Relaxed crystal structures

Sr2TiO3F2 (P4/nmm), relaxed in r2SCAN:
{"group": "P4/nmm", "origin": 2, "cell": {"a": 3.778, "c": 15.689}, "sites": [["Sr", "2c", 0.25, 0.25, 0.0967], ["Sr", "2c", 0.25, 0.25, 0.3966], ["Ti", "2c", 0.25, 0.25, 0.7371], ["O", "2c", 0.25, 0.25, 0.8483], ["O", "4f", 0.75, 0.25, 0.2948], ["F", "2a", 0.75, 0.25, 0], ["F", "2c", 0.25, 0.25, 0.5566]]}

Li4TiO4 (P-421c), relaxed in r2SCAN:
{"group": "P-42_1c", "cell": {"a": 5.802, "c": 5.033}, "sites": [["Ti", "2a", 0, 0, 0], ["O", "8e", 0.0795, 0.2441, 0.2075], ["Li", "8e", 0.1958, 0.571, 0.057]]}

Li4TiO4 (I41/a), relaxed in r2SCAN:
{"group": "I4_1/a", "origin": 1, "cell": {"a": 5.725, "c": 10.113}, "sites": [["Ti", "4a", 0, 0, 0], ["O", "16f", 0.2566, 0.0818, 0.0973], ["Li", "16f", 0.2, 0.4117, -0.0196]]}

Na2BaTiO4 (I-42m), relaxed in r2SCAN:
{"group": "I-42m", "cell": {"a": 5.814, "c": 7.174}, "sites": [["Ti", "2a", 0, 0, 0], ["Ba", "2b", 0, 0, 0.5], ["Na", "4d", 0, 0.5, 0.25], ["O", "8i", 0.1833, 0.1833, 0.1441]]}

CsAlTiO4 (F-43m), relaxed in PBEsol:
{"group": "F-43m", "cell": {"a": 8.215}, "sites": [["Cs", "4a", 0, 0, 0], ["Ti", "4c", 0.25, 0.25, 0.25], ["Al", "4b", 0.5, 0.5, 0.5], ["O", "16e", 0.3765, 0.3765, 0.3765]]}

RbScTiO4 (I-4), relaxed in r2SCAN:
{"group": "I-4", "cell": {"a": 5.84, "c": 8.448}, "sites": [["Sc", "2a", 0, 0, 0], ["Ti", "2c", 0, 0.5, 0.25], ["Rb", "2d", 0, 0.5, 0.75], ["O", "8g", 0.0968, 0.2622, 0.1287]]}

Na2SrTiO4 (I-42m), relaxed in r2SCAN:
{"group": "I-42m", "cell": {"a": 5.753, "c": 6.801}, "sites": [["Ti", "2a", 0, 0, 0], ["Sr", "2b", 0, 0, 0.5], ["Na", "4d", 0, 0.5, 0.25], ["O", "8i", 0.187, 0.187, 0.1487]]}
